Relaxed point defects in Be13N2C5 (P4/mmm)

Each is one defect in a periodic cell, named by the atoms that it adds and removes. Nearby atoms may have rearranged, and its site needn't be the most stable one. Unless it was free, the lattice is the bulk crystal's, which may come from another functional.

One N vacancy (Be104C40N15, net moment 1 μB), relaxed in r2SCAN:
159
Lattice="6.1213 6.1213 0 0 12.2426 0 12.2426 12.2426 15.4837" pbc="T T T"
Be 3.231 6.121 0.009
Be 6.121 9.012 0.009
Be 2.89 12.243 0.009
Be 6.121 12.243 0.007
Be 6.121 15.473 0.009
Be 6.121 6.121 0.221
N 3.061 3.061 1.517
N 3.017 6.121 1.525
N 3.061 9.182 1.517
N 6.121 9.226 1.525
N 3.104 12.243 1.525
N 6.121 12.243 1.533
N 6.121 15.26 1.525
Be 3.046 4.59 2.319
Be 4.527 6.121 2.304
Be 3.046 7.653 2.319
Be 6.121 7.716 2.304
Be 4.59 9.196 2.319
Be 7.653 9.196 2.319
Be 3.075 10.711 2.319
Be 6.121 10.728 2.335
Be 4.606 12.243 2.335
Be 7.636 12.243 2.335
Be 3.075 13.774 2.319
Be 6.121 13.758 2.335
Be 4.59 15.289 2.319
Be 7.653 15.289 2.319
Be 6.121 16.77 2.304
Be 7.716 18.364 2.304
C 4.612 4.612 3.376
C 4.612 7.63 3.376
C 7.63 7.63 3.376
C 4.589 10.71 3.424
C 7.653 10.71 3.424
C 4.589 13.775 3.424
C 7.653 13.775 3.424
C 7.63 16.855 3.376
Be 4.6 6.121 4.484
Be 6.121 7.642 4.484
Be 4.598 9.188 4.49
Be 7.645 9.188 4.49
Be 6.121 10.713 4.5
Be 9.176 10.719 4.49
Be 4.591 12.243 4.5
Be 7.651 12.243 4.5
Be 6.121 13.773 4.5
Be 9.176 13.766 4.49
Be 4.598 15.297 4.49
Be 7.645 15.297 4.49
Be 6.121 16.843 4.484
Be 9.188 16.84 4.49
Be 7.642 18.364 4.484
Be 9.188 19.887 4.49
C 6.121 6.121 5.568
C 6.121 9.176 5.567
C 9.182 9.182 5.558
C 6.121 12.243 5.577
C 9.188 12.243 5.567
C 6.121 15.309 5.567
C 9.182 15.303 5.558
C 9.176 18.364 5.567
Be 6.121 7.651 6.658
Be 7.651 9.181 6.658
Be 6.121 10.713 6.663
Be 9.183 10.713 6.658
Be 7.651 12.243 6.663
Be 10.713 12.243 6.658
Be 6.121 13.772 6.663
Be 9.183 13.772 6.658
Be 7.651 15.304 6.658
Be 10.713 15.303 6.658
Be 6.121 16.835 6.658
Be 9.181 16.835 6.658
Be 7.651 18.364 6.658
Be 10.713 18.364 6.663
Be 9.181 19.893 6.658
Be 10.713 21.425 6.658
C 7.653 7.653 7.733
C 7.652 10.712 7.733
C 10.711 10.711 7.733
C 7.652 13.774 7.733
C 10.711 13.774 7.733
C 7.653 16.833 7.733
C 10.712 16.833 7.733
C 10.712 19.895 7.733
Be 7.651 9.182 8.826
Be 9.182 10.712 8.826
Be 7.652 12.243 8.828
Be 10.712 12.243 8.829
Be 9.182 13.773 8.826
Be 12.243 13.773 8.829
Be 7.651 15.304 8.826
Be 10.712 15.303 8.826
Be 9.182 16.834 8.826
Be 12.243 16.834 8.828
Be 7.652 18.364 8.829
Be 10.712 18.364 8.828
Be 9.182 19.894 8.826
Be 12.243 19.894 8.828
Be 10.712 21.425 8.826
Be 12.243 22.955 8.829
C 9.182 9.182 9.901
C 9.182 12.243 9.9
C 12.243 12.243 9.9
C 9.182 15.303 9.901
C 12.243 15.303 9.9
C 9.182 18.364 9.9
C 12.243 18.364 9.898
C 12.243 21.424 9.9
Be 9.182 10.715 10.993
Be 10.714 12.243 11.002
Be 9.182 13.771 10.993
Be 12.243 13.771 11.002
Be 10.715 15.303 10.993
Be 13.771 15.303 10.993
Be 9.182 16.836 10.993
Be 12.243 16.835 10.994
Be 10.713 18.364 10.994
Be 13.772 18.364 10.994
Be 9.182 19.892 10.993
Be 12.243 19.893 10.994
Be 10.715 21.425 10.993
Be 13.771 21.425 10.993
Be 12.243 22.957 11.002
Be 13.771 24.485 11.002
C 10.717 10.717 12.071
C 10.717 13.768 12.071
C 13.768 13.768 12.071
C 10.712 16.834 12.064
C 13.773 16.834 12.064
C 10.712 19.894 12.064
C 13.773 19.894 12.064
C 13.768 22.96 12.071
Be 10.722 12.243 13.192
Be 12.243 13.763 13.192
Be 10.716 15.302 13.153
Be 13.769 15.302 13.153
Be 12.243 16.832 13.168
Be 15.305 16.838 13.153
Be 10.711 18.364 13.168
Be 13.774 18.364 13.168
Be 12.243 19.895 13.168
Be 15.305 19.89 13.153
Be 10.716 21.426 13.153
Be 13.769 21.426 13.153
Be 12.243 22.965 13.192
Be 15.302 22.959 13.153
Be 13.763 24.485 13.192
Be 15.302 26.011 13.153
N 12.243 15.301 13.971
N 15.303 15.303 13.96
N 12.243 18.364 13.969
N 15.306 18.364 13.971
N 12.243 21.427 13.971
N 15.303 21.425 13.96
N 15.301 24.485 13.971
N 12.243 12.243 14.073
Be 15.303 15.303 15.477
Be 15.303 21.425 15.477
